Relaxed structures: Pm-3m ZrRu(100) on Fm-3m TiC(100)

8 cells of ZrRu(100) on 9 of TiC(100), with [01-1] along [011]; the film is strained by −0.3% and −0.3% in the plane and +0.2% along its normal. The learned potential PET-MAD placed the film on the substrate, for up to three pairs of terminations. DFT then relaxed up to 6 Å on each side of the interface, with the rest of the substrate held and the rest of the film rigid, and the same atoms of each slab alone.

The interface (54 C, 32 Ru, 54 Ti and 32 Zr atoms), relaxed in r2SCAN+rVV10:
172
Lattice="9.1767 0 0 0 9.1767 0 0 0 38.4" pbc="T T F"
C -0.001 0 7.174
C 3.058 0 7.174
C 6.117 0 7.174
C -0.001 3.059 7.174
C 3.058 3.059 7.174
C 6.117 3.059 7.174
C -0.001 6.118 7.174
C 3.058 6.118 7.174
C 6.117 6.118 7.174
Ti 1.528 1.53 7.275
Ti 4.587 1.53 7.275
Ti 7.646 1.53 7.275
Ti 1.528 4.589 7.275
Ti 4.587 4.589 7.275
Ti 7.646 4.589 7.275
Ti 1.528 7.648 7.275
Ti 4.587 7.648 7.275
Ti 7.646 7.648 7.275
C 1.528 1.529 9.348
C 4.587 1.529 9.348
C 7.645 1.529 9.348
C 1.528 4.588 9.348
C 4.587 4.588 9.348
C 7.645 4.588 9.348
C 1.528 7.647 9.348
C 4.587 7.647 9.348
C 7.645 7.647 9.348
Ti 3.058 0.002 9.364
Ti 6.117 0.002 9.364
Ti 9.176 0.002 9.364
Ti 3.058 3.061 9.364
Ti 6.117 3.061 9.364
Ti 9.176 3.061 9.364
Ti 3.058 6.12 9.364
Ti 6.117 6.12 9.364
Ti 9.176 6.12 9.364
C 0 -0.001 11.501
C 3.058 -0.001 11.501
C 6.117 -0.001 11.501
Ti 1.528 1.532 11.509
Ti 4.587 1.532 11.509
Ti 7.646 1.532 11.509
C 0 3.058 11.501
C 3.058 3.058 11.501
C 6.117 3.058 11.501
Ti 1.528 4.591 11.509
Ti 4.587 4.591 11.509
Ti 7.646 4.591 11.509
C 0 6.117 11.501
C 3.058 6.117 11.501
C 6.117 6.117 11.501
Ti 1.528 7.65 11.509
Ti 4.587 7.65 11.509
Ti 7.646 7.65 11.509
Ti -0.001 0.001 13.666
Ti 3.06 0.001 13.659
Ti 6.116 0.001 13.659
C 1.528 1.529 13.683
C 4.588 1.529 13.662
C 7.648 1.529 13.683
Ti -0.001 3.061 13.659
Ti 3.059 3.06 13.66
Ti 6.117 3.06 13.66
C 1.528 4.589 13.662
C 4.588 4.589 13.675
C 7.648 4.589 13.662
Ti -0.001 6.117 13.659
Ti 3.059 6.118 13.66
Ti 6.117 6.118 13.66
C 1.528 7.65 13.683
C 4.588 7.649 13.661
C 7.648 7.65 13.683
C 3.041 0.001 15.818
C 6.136 0.001 15.818
Ti 1.515 1.516 15.804
Ti 4.588 1.541 15.805
Ti 7.662 1.515 15.804
C 0 3.042 15.818
C 3.054 3.055 15.831
C 6.122 3.055 15.831
Ti 1.54 4.589 15.805
Ti 4.588 4.589 15.81
Ti 7.636 4.589 15.805
C 0 6.137 15.819
C 3.054 6.123 15.831
C 6.122 6.123 15.831
Ti 4.588 7.638 15.805
Ti 1.514 7.663 15.804
Ti 7.662 7.663 15.803
C 0 0.001 15.863
Ti 3.11 0.001 17.884
Ti 6.066 0.001 17.884
C 4.588 1.533 17.947
Ti 0 3.111 17.884
Ti 3.051 3.052 17.908
Ti 6.125 3.052 17.908
C 1.532 4.589 17.947
C 7.645 4.589 17.947
Ti 0 6.067 17.884
Ti 3.051 6.126 17.907
Ti 6.125 6.126 17.908
C 4.588 7.646 17.947
C 4.588 4.589 18.038
Ti 0 0.001 18.062
C 1.522 1.523 18.223
C 7.654 1.523 18.224
C 1.522 7.655 18.224
C 7.655 7.655 18.226
Ru 4.589 1.912 19.983
Ru 1.91 4.591 19.983
Ru 7.268 4.591 19.983
Ru 4.588 7.269 19.983
Ru 2.015 0.004 20.072
Ru 7.161 0.004 20.072
Ru 0 2.019 20.073
Ru 0 7.164 20.071
Zr 4.589 4.591 20.37
Zr 2.354 2.357 21.398
Zr 6.823 2.357 21.399
Zr 2.354 6.827 21.398
Zr 6.823 6.826 21.397
Zr 4.588 0.003 21.573
Zr 0.001 4.592 21.573
Zr 0 0.003 21.716
Ru 2.299 0.003 23.211
Ru 6.878 0.003 23.211
Ru 0 2.303 23.211
Ru 4.588 2.295 23.152
Ru 2.292 4.592 23.152
Ru 6.885 4.592 23.152
Ru 0 6.881 23.211
Ru 4.589 6.888 23.151
Zr 4.588 4.592 24.604
Zr 2.308 2.311 24.72
Zr 6.869 2.311 24.72
Zr 2.308 6.873 24.72
Zr 6.869 6.872 24.719
Zr 0 0.003 24.823
Zr 4.588 0.003 24.766
Zr 0 4.592 24.766
Ru 2.295 0.003 26.382
Ru 6.883 0.003 26.382
Ru 0 2.298 26.382
Ru 4.589 2.298 26.382
Ru 2.295 4.592 26.382
Ru 6.883 4.592 26.382
Ru 0 6.886 26.382
Ru 4.589 6.886 26.382
Zr 0.004 0.007 28.008
Zr 4.593 0.007 28.008
Zr 2.298 2.301 28.008
Zr 6.887 2.301 28.008
Zr 0.004 4.595 28.008
Zr 4.593 4.595 28.008
Zr 2.298 6.889 28.008
Zr 6.887 6.889 28.008
Ru 0 2.293 29.699
Ru 4.588 2.293 29.699
Ru 2.294 4.587 29.699
Ru 6.882 4.587 29.699
Ru 0 6.881 29.699
Ru 4.588 6.881 29.699
Ru 2.294 9.176 29.699
Ru 6.882 9.176 29.699
Zr 0.001 0.004 31.265
Zr 4.589 0.004 31.265
Zr 2.295 2.298 31.265
Zr 6.883 2.298 31.265
Zr 0.001 4.592 31.265
Zr 4.589 4.592 31.265
Zr 2.295 6.886 31.265
Zr 6.883 6.886 31.265

The strained slab of Pm-3m ZrRu(100) alone (32 Ru and 32 Zr atoms), relaxed in r2SCAN+rVV10:
64
Lattice="9.1767 0 0 0 9.1767 0 0 0 25.6" pbc="T T F"
Ru 2.299 0.006 7.299
Ru 6.877 0.006 7.299
Ru -0.001 2.305 7.299
Ru 4.588 2.304 7.306
Ru 2.298 4.594 7.306
Ru 6.878 4.594 7.306
Ru 0 6.883 7.299
Ru 4.588 6.884 7.306
Zr 0 0.007 8.531
Zr 4.588 0.007 8.544
Zr 2.293 2.3 8.544
Zr 6.884 2.3 8.544
Zr 0 4.595 8.545
Zr 2.293 6.891 8.544
Zr 6.884 6.891 8.544
Zr 4.588 4.595 8.553
Ru 2.294 0.007 10.317
Ru 6.882 0.007 10.317
Ru 0 2.302 10.318
Ru 4.588 2.301 10.318
Ru 2.293 4.596 10.318
Ru 6.883 4.596 10.318
Ru 0 6.89 10.317
Ru 4.588 6.891 10.318
Zr 0 0.009 11.83
Zr 4.588 0.009 11.833
Zr 2.294 2.303 11.833
Zr 6.883 2.303 11.833
Zr 0 4.597 11.833
Zr 4.588 4.597 11.837
Zr 2.294 6.891 11.833
Zr 6.882 6.891 11.833
Ru 2.294 0.009 13.497
Ru 6.882 0.009 13.497
Ru -0.001 2.303 13.497
Ru 4.588 2.303 13.497
Ru 2.294 4.597 13.497
Ru 6.882 4.597 13.497
Ru -0.001 6.891 13.497
Ru 4.588 6.891 13.497
Zr 0.003 0.012 15.123
Zr 4.591 0.012 15.123
Zr 2.297 2.306 15.123
Zr 6.886 2.306 15.123
Zr 0.003 4.601 15.123
Zr 4.591 4.601 15.123
Zr 2.297 6.895 15.123
Zr 6.886 6.895 15.123
Ru 2.293 0.004 16.814
Ru 6.881 0.004 16.814
Ru 4.587 2.299 16.814
Ru 9.175 2.299 16.814
Ru 2.293 4.593 16.814
Ru 6.881 4.593 16.814
Ru 4.587 6.887 16.814
Ru 9.175 6.887 16.814
Zr 0 0.009 18.38
Zr 4.588 0.009 18.38
Zr 2.294 2.303 18.38
Zr 6.882 2.303 18.38
Zr 0 4.598 18.38
Zr 4.588 4.598 18.38
Zr 2.294 6.892 18.38
Zr 6.882 6.892 18.38

The interface (54 C, 32 Ru, 54 Ti and 32 Zr atoms), relaxed in r2SCAN+rVV10:
172
Lattice="9.1767 0 0 0 9.1767 0 0 0 38.4" pbc="T T F"
C -0.001 0 7.046
C 3.058 0 7.046
C 6.117 0 7.046
C -0.001 3.059 7.046
C 3.058 3.059 7.046
C 6.117 3.059 7.046
C -0.001 6.118 7.046
C 3.058 6.118 7.046
C 6.117 6.118 7.046
Ti 1.528 1.53 7.146
Ti 4.587 1.53 7.146
Ti 7.646 1.53 7.146
Ti 1.528 4.589 7.146
Ti 4.587 4.589 7.146
Ti 7.646 4.589 7.146
Ti 1.528 7.648 7.146
Ti 4.587 7.648 7.146
Ti 7.646 7.648 7.146
Ti 3.058 0.002 9.236
Ti 6.117 0.002 9.236
Ti 9.176 0.002 9.236
C 1.528 1.529 9.219
C 4.587 1.529 9.219
C 7.645 1.529 9.219
Ti 3.058 3.061 9.236
Ti 6.117 3.061 9.236
Ti 9.176 3.061 9.236
C 1.528 4.588 9.219
C 4.587 4.588 9.219
C 7.645 4.588 9.219
Ti 3.058 6.12 9.236
Ti 6.117 6.12 9.236
Ti 9.176 6.12 9.236
C 1.528 7.647 9.219
C 4.587 7.647 9.219
C 7.645 7.647 9.219
C 0 -0.001 11.372
C 3.058 -0.001 11.372
C 6.117 -0.001 11.372
Ti 1.528 1.532 11.38
Ti 4.587 1.532 11.38
Ti 7.646 1.532 11.38
C 0 3.058 11.372
C 3.058 3.058 11.372
C 6.117 3.058 11.372
Ti 1.528 4.591 11.38
Ti 4.587 4.591 11.38
Ti 7.646 4.591 11.38
C 0 6.117 11.372
C 3.058 6.117 11.372
C 6.117 6.117 11.372
Ti 1.528 7.65 11.38
Ti 4.587 7.65 11.38
Ti 7.646 7.65 11.38
Ti 9.176 0.006 13.516
C 1.526 1.53 13.545
C 7.648 1.53 13.546
Ti 3.049 3.068 13.524
Ti 6.125 3.068 13.524
Ti 9.176 3.054 13.516
C 4.587 4.591 13.545
Ti 3.063 6.118 13.516
Ti 6.111 6.118 13.515
Ti 9.176 6.118 13.53
C 4.587 7.646 13.545
Ti 3.049 9.169 13.524
Ti 6.125 9.169 13.524
C 4.587 1.53 13.567
C 1.528 4.589 13.553
C 7.646 4.589 13.553
C 1.528 7.648 13.553
C 7.646 7.648 13.553
Ti 4.586 1.53 15.59
Ti 1.523 4.594 15.649
Ti 7.65 4.593 15.647
Ti 1.523 7.642 15.649
Ti 7.651 7.643 15.648
C 3.062 0.005 15.729
C 6.112 0.005 15.73
C 9.175 0 15.707
Ti 1.561 1.529 15.667
Ti 7.611 1.529 15.668
C 3.061 3.054 15.729
C 6.112 3.055 15.73
C 9.174 3.06 15.707
Ti 4.586 4.555 15.668
C 3.057 6.118 15.708
C 6.117 6.118 15.706
C 9.175 6.118 15.72
Ti 4.586 7.681 15.668
Ti 9.175 0.035 17.694
Ti 9.173 3.024 17.691
Ti 3.092 6.117 17.696
Ti 6.082 6.119 17.69
Ti 2.975 3.136 17.822
Ti 6.195 3.141 17.823
Ti 9.175 6.118 17.802
Ti 2.977 9.097 17.822
Ti 6.195 9.096 17.822
C 1.554 1.529 17.962
C 7.612 1.53 17.968
C 4.586 4.557 17.966
C 4.587 7.676 17.964
C 1.503 4.61 18.088
C 7.667 4.611 18.09
C 1.504 7.625 18.087
C 7.667 7.625 18.089
C 4.571 1.523 19.348
Zr 2.245 1.519 20.218
Zr 6.899 1.531 20.222
Zr 4.567 3.853 20.22
Zr 9.169 3.952 20.243
Zr 2.141 6.122 20.247
Zr 7.002 6.099 20.243
Zr 9.145 8.273 20.245
Zr 4.58 8.372 20.219
Ru 4.569 1.523 21.858
Ru 9.157 1.522 21.9
Ru 2.273 3.818 21.897
Ru 6.864 3.818 21.897
Ru 4.567 6.112 21.9
Ru 9.156 6.111 21.934
Ru 2.273 8.405 21.897
Ru 6.863 8.404 21.897
Zr 2.266 1.521 23.497
Zr 6.867 1.522 23.498
Zr 4.566 3.822 23.498
Zr 9.155 3.802 23.516
Zr 2.286 6.11 23.518
Zr 6.846 6.11 23.516
Zr 4.566 8.398 23.497
Zr 9.154 8.418 23.517
Ru 4.565 1.522 25.111
Ru 9.153 1.521 25.137
Ru 2.275 3.812 25.129
Ru 6.855 3.812 25.129
Ru 4.565 6.11 25.137
Ru 9.153 6.11 25.13
Ru 2.275 8.408 25.129
Ru 6.855 8.408 25.129
Zr 2.27 1.522 26.791
Zr 6.858 1.522 26.791
Zr 4.564 3.816 26.791
Zr 9.152 3.816 26.791
Zr 2.27 6.11 26.791
Zr 6.858 6.11 26.791
Zr 4.564 8.404 26.791
Zr 9.152 8.404 26.791
Ru 4.563 1.516 28.349
Ru 9.151 1.516 28.349
Ru 2.269 3.81 28.349
Ru 6.857 3.81 28.349
Ru 4.563 6.105 28.349
Ru 9.151 6.105 28.349
Ru 2.269 8.399 28.349
Ru 6.857 8.399 28.349
Zr 2.27 1.514 30.087
Zr 6.858 1.514 30.087
Zr 4.564 3.808 30.087
Zr 9.152 3.808 30.087
Zr 2.27 6.102 30.087
Zr 6.858 6.102 30.087
Zr 4.564 8.396 30.087
Zr 9.152 8.396 30.087
Ru 4.563 1.512 31.345
Ru 9.151 1.512 31.345
Ru 2.269 3.806 31.345
Ru 6.857 3.806 31.345
Ru 4.563 6.1 31.345
Ru 9.151 6.1 31.345
Ru 2.269 8.394 31.345
Ru 6.857 8.394 31.345

The strained slab of Pm-3m ZrRu(100) alone (32 Ru and 32 Zr atoms), relaxed in r2SCAN+rVV10:
64
Lattice="9.1767 0 0 0 9.1767 0 0 0 25.6" pbc="T T F"
Zr 2.265 1.524 7.329
Zr 6.855 1.513 7.331
Zr 4.565 3.81 7.328
Zr 9.144 3.814 7.33
Zr 2.27 6.099 7.33
Zr 6.852 6.109 7.329
Zr 4.554 8.402 7.33
Zr 9.154 8.399 7.331
Ru 4.559 1.517 8.832
Ru 9.149 1.516 8.832
Ru 4.56 6.105 8.832
Ru 9.148 6.106 8.832
Ru 2.265 3.812 8.861
Ru 6.855 3.811 8.861
Ru 2.266 8.399 8.861
Ru 6.854 8.4 8.861
Zr 2.265 1.519 10.528
Zr 6.854 1.515 10.53
Zr 4.562 3.811 10.528
Zr 9.146 3.811 10.529
Zr 2.266 6.103 10.53
Zr 6.854 6.108 10.528
Zr 4.557 8.4 10.529
Zr 9.151 8.399 10.529
Ru 4.56 1.517 12.141
Ru 9.148 1.517 12.141
Ru 2.266 3.812 12.145
Ru 6.854 3.812 12.145
Ru 4.56 6.106 12.141
Ru 9.148 6.106 12.141
Ru 2.266 8.4 12.145
Ru 6.854 8.4 12.144
Zr 2.266 1.518 13.801
Zr 6.854 1.518 13.801
Zr 4.56 3.812 13.801
Zr 9.148 3.812 13.801
Zr 2.266 6.107 13.801
Zr 6.854 6.107 13.801
Zr 4.56 8.401 13.801
Zr 9.148 8.401 13.801
Ru 4.559 1.512 15.359
Ru 9.147 1.512 15.359
Ru 2.265 3.807 15.359
Ru 6.853 3.807 15.359
Ru 4.559 6.101 15.359
Ru 9.147 6.101 15.359
Ru 2.265 8.395 15.359
Ru 6.853 8.395 15.359
Zr 2.266 1.51 17.097
Zr 6.854 1.51 17.097
Zr 4.56 3.804 17.097
Zr 9.148 3.804 17.097
Zr 2.266 6.099 17.097
Zr 6.854 6.099 17.097
Zr 4.56 8.393 17.097
Zr 9.148 8.393 17.097
Ru 4.559 1.508 18.355
Ru 9.147 1.508 18.355
Ru 2.265 3.802 18.355
Ru 6.853 3.802 18.355
Ru 4.559 6.096 18.355
Ru 9.147 6.096 18.355
Ru 2.265 8.39 18.355
Ru 6.853 8.39 18.355
